Relaxed structures: Fm-3m ScSe(100) on P63/mmc Ti2AlN(0001)

8 cells of ScSe(100) on 15 of Ti2AlN(0001), with [010] along [7-5-20]; the film is strained by +0.2% and −3.6% in the plane and +0.7% along its normal. The learned potential PET-MAD placed the film on the substrate, for up to three pairs of terminations. DFT then relaxed up to 6 Å on each side of the interface, with the rest of the substrate held and the rest of the film rigid, and the same atoms of each slab alone.

The interface (30 Al, 30 N, 40 Sc, 40 Se and 60 Ti atoms), relaxed in r2SCAN+rVV10:
200
Lattice="-2.9751 10.3062 0 -10.413 -2.5765 0 0 0 38.4" pbc="T T F"
Al -10.412 -0.862 6.78
Al -7.437 -0.862 6.78
Al -4.462 -0.862 6.78
Al -8.924 1.715 6.78
Al -5.949 1.715 6.78
Al -2.974 1.715 6.78
Al -10.412 4.291 6.78
Al -7.437 4.291 6.78
Al -4.462 4.291 6.78
Al -1.486 4.291 6.78
Al -11.899 6.868 6.78
Al -8.924 6.868 6.78
Al -5.949 6.868 6.78
Al -2.974 6.868 6.78
Al -4.462 9.444 6.78
Ti -8.926 -1.719 9.008
Ti -10.413 0.858 9.008
Ti -7.438 0.858 9.008
Ti -4.463 0.858 9.008
Ti -1.488 0.858 9.008
Ti -11.901 3.434 9.008
Ti -8.926 3.434 9.008
Ti -5.951 3.434 9.008
Ti -2.975 3.434 9.008
Ti -10.413 6.011 9.008
Ti -7.438 6.011 9.008
Ti -4.463 6.011 9.008
Ti -8.926 8.587 9.008
Ti -5.951 8.587 9.008
Ti -2.975 8.588 9.008
N -8.927 0.001 10.179
N -5.951 0.001 10.179
N -2.976 0.001 10.179
N -0.001 0.001 10.179
N -10.414 2.577 10.179
N -7.439 2.577 10.179
N -4.464 2.577 10.179
N -1.489 2.577 10.179
N -11.902 5.154 10.179
N -8.927 5.154 10.179
N -5.951 5.154 10.179
N -2.976 5.154 10.179
N -10.414 7.73 10.179
N -7.439 7.73 10.179
N -4.464 7.73 10.179
Ti -10.414 -0.859 11.341
Ti -7.439 -0.859 11.341
Ti -4.464 -0.859 11.341
Ti -8.926 1.718 11.341
Ti -5.951 1.718 11.341
Ti -2.976 1.718 11.341
Ti -10.414 4.294 11.341
Ti -7.439 4.294 11.341
Ti -4.464 4.294 11.341
Ti -1.489 4.294 11.341
Ti -11.902 6.871 11.341
Ti -8.926 6.871 11.341
Ti -5.951 6.871 11.341
Ti -2.976 6.871 11.341
Ti -4.464 9.447 11.341
Al -8.925 -1.718 13.547
Al -10.413 0.859 13.547
Al -7.438 0.859 13.547
Al -4.463 0.859 13.547
Al -1.488 0.859 13.547
Al -11.901 3.435 13.547
Al -8.925 3.435 13.547
Al -5.95 3.435 13.547
Al -2.975 3.435 13.547
Al -10.413 6.012 13.547
Al -7.438 6.012 13.547
Al -4.463 6.012 13.547
Al -8.925 8.588 13.547
Al -5.95 8.588 13.547
Al -2.975 8.588 13.547
Ti -10.406 -0.859 15.765
Ti -7.418 -0.87 15.81
Ti -4.475 -0.852 15.806
Ti -8.909 1.708 15.758
Ti -5.93 1.705 15.81
Ti -2.977 1.733 15.789
Ti -10.433 4.271 15.792
Ti -7.435 4.288 15.765
Ti -4.47 4.298 15.773
Ti -1.478 4.322 15.792
Ti -11.908 6.875 15.773
Ti -8.94 6.864 15.789
Ti -5.975 6.879 15.77
Ti -2.982 6.874 15.768
Ti -4.482 9.464 15.77
N -8.899 -0.023 16.945
N -2.976 0.013 16.947
N -0.021 -0.002 16.944
N -7.405 2.565 16.945
N -1.474 2.599 16.921
N -11.926 5.141 16.938
N -8.938 5.129 16.921
N -5.959 5.172 16.944
N -2.978 5.181 16.938
N -7.449 7.723 16.947
N -4.503 7.752 16.895
N -5.927 -0.013 17.009
N -10.408 2.573 16.978
N -4.443 2.591 16.977
N -10.416 7.705 16.977
Ti -8.919 -1.757 18.098
Ti -10.372 0.844 18.058
Ti -7.413 0.844 18.116
Ti -1.491 0.906 18.099
Ti -8.892 3.407 18.059
Ti -5.914 3.449 18.098
Ti -2.939 3.5 18.086
Ti -10.451 5.948 18.086
Ti -7.48 5.991 18.098
Ti -4.477 6.058 18.056
Ti -5.962 8.595 18.118
Ti -3.023 8.577 18.056
Ti -4.428 0.882 18.195
Ti -11.918 3.445 18.247
Ti -8.928 8.546 18.195
Se -8.839 1.667 20.165
Se -4.517 7.76 20.201
Se -10.389 -1.66 20.275
Se -6.734 4.673 20.275
Se -5.135 -0.471 20.35
Se -3.47 2.482 20.376
Se -9.836 6.916 20.377
Sc -7.784 -0.878 20.813
Sc -2.504 -0.016 20.825
Sc -6.108 2.026 20.813
Sc -1.007 3.44 20.804
Se -11.954 3.465 20.767
Sc -9.434 4.304 20.804
Sc -4.041 5.064 20.797
Sc -12.357 6.118 20.797
Sc -7.189 7.328 20.824
Sc -10.394 -1.709 23.01
Sc -8.588 1.521 23.039
Sc -6.694 4.7 23.01
Sc -5.187 -0.442 23.057
Sc -3.386 2.701 23.083
Sc -9.984 6.733 23.083
Sc -4.784 7.914 23.062
Sc -11.891 3.428 23.343
Se -7.811 -1.035 23.486
Se -2.566 0.169 23.487
Se -11.171 0.826 23.467
Se -5.986 2.127 23.486
Se -9.277 4.106 23.467
Se -4.101 5.323 23.467
Se -12.612 6.041 23.467
Se -7.381 7.289 23.487
Se -10.403 -1.722 26.149
Sc -7.8 -1.078 26.149
Se -5.197 -0.434 26.149
Sc -2.593 0.21 26.149
Sc -11.147 0.854 26.149
Se -8.544 1.498 26.149
Sc -5.94 2.142 26.149
Se -3.337 2.787 26.149
Se -11.891 3.431 26.149
Sc -9.287 4.075 26.149
Se -6.684 4.719 26.149
Sc -4.081 5.363 26.149
Sc -12.635 6.007 26.149
Se -10.031 6.651 26.149
Sc -7.428 7.296 26.149
Se -4.825 7.94 26.149
Se -7.804 -1.088 28.801
Se -2.597 0.2 28.801
Se -11.151 0.844 28.801
Se -5.944 2.133 28.801
Se -9.291 4.065 28.801
Se -4.085 5.353 28.801
Se -12.638 5.997 28.801
Se -7.432 7.286 28.801
Sc -10.406 -1.733 28.98
Sc -5.2 -0.445 28.98
Sc -8.547 1.488 28.98
Sc -3.34 2.776 28.98
Sc -11.894 3.42 28.98
Sc -6.687 4.708 28.98
Sc -10.034 6.641 28.98
Sc -4.828 7.929 28.98
Sc -7.806 -1.085 31.376
Sc -2.6 0.204 31.376
Sc -11.153 0.848 31.376
Sc -5.947 2.136 31.376
Sc -9.294 4.068 31.376
Sc -4.087 5.357 31.376
Sc -12.641 6.001 31.376
Sc -7.434 7.289 31.376
Se -10.409 -1.73 31.776
Se -5.203 -0.441 31.776
Se -8.55 1.491 31.776
Se -3.343 2.779 31.776
Se -11.897 3.423 31.776
Se -6.69 4.712 31.776
Se -10.037 6.644 31.776
Se -4.831 7.932 31.776

The strained slab of Fm-3m ScSe(100) alone (40 Sc and 40 Se atoms), relaxed in r2SCAN+rVV10:
80
Lattice="-2.9751 10.3062 0 -10.413 -2.5765 0 0 0 25.6" pbc="T T F"
Se -10.433 -1.707 7.059
Se -5.226 -0.419 7.059
Se -8.573 1.514 7.058
Se -3.366 2.802 7.059
Se -11.92 3.446 7.058
Se -6.714 4.734 7.058
Se -10.061 6.667 7.058
Se -4.854 7.955 7.058
Sc -7.829 -1.062 7.547
Sc -2.623 0.225 7.547
Sc -11.176 0.87 7.547
Sc -5.97 2.158 7.546
Sc -9.316 4.09 7.546
Sc -4.111 5.379 7.547
Sc -12.664 6.022 7.547
Sc -7.457 7.311 7.547
Sc -10.431 -1.706 9.871
Sc -5.224 -0.417 9.87
Sc -8.572 1.515 9.87
Sc -3.365 2.803 9.87
Sc -11.919 3.447 9.87
Sc -6.712 4.736 9.869
Sc -10.059 6.668 9.87
Sc -4.853 7.956 9.87
Se -7.828 -1.061 10.151
Se -2.622 0.227 10.151
Se -11.175 0.871 10.151
Se -5.969 2.159 10.151
Se -9.315 4.092 10.151
Se -4.109 5.38 10.151
Se -12.663 6.024 10.151
Se -7.456 7.312 10.151
Se -10.429 -1.699 12.811
Sc -7.826 -1.055 12.811
Se -5.222 -0.411 12.811
Sc -2.619 0.233 12.811
Sc -11.173 0.877 12.811
Se -8.569 1.521 12.811
Sc -5.966 2.165 12.811
Se -3.363 2.809 12.811
Se -11.916 3.454 12.811
Sc -9.313 4.098 12.811
Se -6.71 4.742 12.811
Sc -4.107 5.386 12.811
Sc -12.66 6.03 12.811
Se -10.057 6.674 12.811
Sc -7.454 7.318 12.811
Se -4.851 7.963 12.811
Se -7.83 -1.065 15.463
Se -2.623 0.223 15.463
Se -11.177 0.867 15.463
Se -5.97 2.155 15.463
Se -9.317 4.088 15.463
Se -4.111 5.376 15.463
Se -12.664 6.02 15.463
Se -7.458 7.309 15.463
Sc -10.432 -1.71 15.642
Sc -5.225 -0.422 15.642
Sc -8.572 1.511 15.642
Sc -3.366 2.799 15.642
Sc -11.919 3.443 15.642
Sc -6.713 4.731 15.642
Sc -10.06 6.664 15.642
Sc -4.854 7.952 15.642
Sc -7.832 -1.062 18.038
Sc -2.626 0.226 18.038
Sc -11.179 0.871 18.038
Sc -5.973 2.159 18.038
Sc -9.32 4.091 18.038
Sc -4.113 5.38 18.038
Sc -12.666 6.024 18.038
Sc -7.46 7.312 18.038
Se -10.435 -1.707 18.438
Se -5.228 -0.419 18.438
Se -8.575 1.514 18.438
Se -3.369 2.802 18.438
Se -11.922 3.446 18.438
Se -6.716 4.734 18.438
Se -10.063 6.667 18.438
Se -4.856 7.955 18.438

The interface (30 Al, 30 N, 40 Sc, 40 Se and 60 Ti atoms), relaxed in r2SCAN+rVV10:
200
Lattice="-2.9751 10.3062 0 -10.413 -2.5765 0 0 0 40.32" pbc="T T F"
Ti -10.412 -0.863 7.361
Ti -7.437 -0.863 7.361
Ti -4.462 -0.863 7.361
Ti -8.925 1.714 7.361
Ti -5.95 1.714 7.361
Ti -2.974 1.714 7.361
Ti -10.412 4.29 7.361
Ti -7.437 4.29 7.361
Ti -4.462 4.29 7.361
Ti -1.487 4.29 7.361
Ti -11.9 6.867 7.361
Ti -8.925 6.867 7.361
Ti -5.95 6.867 7.361
Ti -2.974 6.867 7.361
Ti -4.462 9.443 7.361
N -8.925 0.001 8.518
N -5.95 0.001 8.518
N -2.975 0.001 8.518
N 0 0.001 8.518
N -10.413 2.577 8.518
N -7.438 2.577 8.518
N -4.463 2.577 8.518
N -1.488 2.577 8.518
N -11.9 5.154 8.518
N -8.925 5.154 8.518
N -5.95 5.154 8.518
N -2.975 5.154 8.518
N -10.413 7.73 8.518
N -7.438 7.73 8.518
N -4.463 7.73 8.518
Ti -8.924 -1.719 9.671
Ti -10.412 0.857 9.671
Ti -7.437 0.857 9.671
Ti -4.461 0.857 9.671
Ti -1.486 0.857 9.671
Ti -11.899 3.434 9.671
Ti -8.924 3.434 9.671
Ti -5.949 3.434 9.671
Ti -2.974 3.434 9.671
Ti -10.412 6.01 9.671
Ti -7.436 6.01 9.671
Ti -4.461 6.01 9.671
Ti -8.924 8.587 9.671
Ti -5.949 8.587 9.671
Ti -2.974 8.587 9.671
Al -10.413 -0.859 11.892
Al -7.438 -0.859 11.892
Al -4.463 -0.859 11.892
Al -8.925 1.718 11.892
Al -5.95 1.718 11.892
Al -2.975 1.718 11.892
Al -10.413 4.294 11.892
Al -7.438 4.294 11.892
Al -4.463 4.294 11.892
Al -1.488 4.294 11.892
Al -11.901 6.871 11.892
Al -8.925 6.871 11.892
Al -5.95 6.871 11.892
Al -2.975 6.871 11.892
Al -4.463 9.447 11.892
Ti -8.925 -1.721 14.113
Ti -10.405 0.863 14.107
Ti -7.432 0.856 14.107
Ti -4.455 0.857 14.097
Ti -1.479 0.862 14.103
Ti -11.898 3.445 14.123
Ti -8.922 3.431 14.113
Ti -5.945 3.434 14.108
Ti -2.966 3.448 14.105
Ti -10.421 5.998 14.117
Ti -7.436 6.003 14.102
Ti -4.459 6.017 14.118
Ti -8.925 8.58 14.1
Ti -5.947 8.584 14.108
Ti -2.976 8.587 14.121
N -8.915 -0.001 15.279
N -5.947 -0.007 15.265
N -2.983 0.006 15.269
N -0.006 0.011 15.292
N -10.402 2.578 15.29
N -7.425 2.568 15.279
N -4.453 2.587 15.267
N -1.485 2.591 15.271
N -8.929 5.139 15.282
N -5.952 5.149 15.281
N -11.912 5.154 15.315
N -2.972 5.173 15.295
N -10.423 7.716 15.279
N -7.447 7.73 15.269
N -4.475 7.736 15.301
Ti -7.43 -0.877 16.432
Ti -4.468 -0.86 16.423
Ti -10.42 -0.83 16.439
Ti -8.906 1.711 16.443
Ti -5.923 1.709 16.425
Ti -2.971 1.727 16.405
Ti -7.437 4.282 16.442
Ti -4.456 4.31 16.44
Ti -1.483 4.309 16.438
Ti -8.932 6.86 16.407
Ti -5.989 6.87 16.438
Ti -4.491 9.475 16.44
Ti -10.416 4.289 16.478
Ti -11.927 6.879 16.466
Ti -3.007 6.894 16.49
Al -5.892 3.299 18.637
Al -10.442 6.039 18.648
Al -8.899 -1.53 18.679
Al -7.219 0.777 18.651
Al -4.341 0.841 18.715
Al -1.471 0.945 18.733
Al -2.915 3.439 18.652
Al -11.979 3.473 18.689
Al -4.708 5.945 18.72
Al -8.883 8.467 18.696
Al -5.962 8.566 18.723
Al -3.12 8.766 18.746
Al -10.392 1.001 18.775
Al -8.903 3.379 18.776
Al -7.558 5.932 18.75
Sc -10.084 -2.274 21.2
Sc -4.781 -0.806 21.159
Sc -8.307 1.033 21.236
Sc -3.014 2.156 21.198
Sc -6.3 4.46 21.19
Sc -9.44 6.348 21.245
Sc -4.35 7.507 21.183
Sc -11.445 2.838 21.361
Se -7.431 -1.494 22.005
Se -10.817 0.284 22.043
Se -5.646 1.746 22.002
Se -8.865 3.666 21.955
Se -3.669 4.873 21.99
Se -12.138 5.519 21.976
Se -2.202 -0.296 22.052
Se -6.947 6.954 22.056
Se -11.489 2.979 24.632
Se -9.627 6.209 24.647
Se -10.01 -2.179 24.669
Sc -7.415 -1.524 24.688
Se -4.811 -0.867 24.677
Sc -2.201 -0.239 24.724
Sc -10.759 0.405 24.727
Se -8.161 1.054 24.653
Sc -5.566 1.712 24.671
Se -2.954 2.336 24.668
Sc -8.89 3.629 24.714
Se -6.29 4.287 24.66
Sc -3.678 4.918 24.684
Sc -12.224 5.552 24.668
Sc -7.029 6.861 24.727
Se -4.417 7.493 24.673
Sc -10.009 -2.166 27.447
Se -7.405 -1.522 27.447
Sc -4.802 -0.878 27.447
Se -2.199 -0.234 27.447
Se -10.752 0.41 27.447
Sc -8.149 1.054 27.447
Se -5.546 1.699 27.447
Sc -2.943 2.343 27.447
Sc -11.496 2.987 27.447
Se -8.893 3.631 27.447
Sc -6.29 4.275 27.447
Se -3.687 4.919 27.447
Se -12.24 5.563 27.447
Sc -9.637 6.207 27.447
Se -7.034 6.852 27.447
Sc -4.43 7.496 27.447
Se -10.012 -2.176 30.099
Se -4.806 -0.888 30.099
Se -8.153 1.045 30.099
Se -2.947 2.333 30.099
Se -11.5 2.977 30.099
Se -6.294 4.265 30.099
Se -9.641 6.198 30.099
Se -4.434 7.486 30.099
Sc -7.408 -1.533 30.279
Sc -2.202 -0.244 30.279
Sc -10.755 0.4 30.279
Sc -5.549 1.688 30.279
Sc -8.896 3.62 30.279
Sc -3.69 4.909 30.279
Sc -12.243 5.553 30.279
Sc -7.037 6.841 30.279
Sc -10.015 -2.173 32.674
Sc -4.809 -0.884 32.674
Sc -8.155 1.048 32.674
Sc -2.949 2.336 32.674
Sc -11.502 2.98 32.674
Sc -6.296 4.269 32.674
Sc -9.643 6.201 32.674
Sc -4.437 7.489 32.674
Se -7.411 -1.529 33.074
Se -2.205 -0.241 33.074
Se -10.759 0.403 33.074
Se -5.552 1.691 33.074
Se -8.899 3.624 33.074
Se -3.693 4.912 33.074
Se -12.246 5.556 33.074
Se -7.04 6.844 33.074
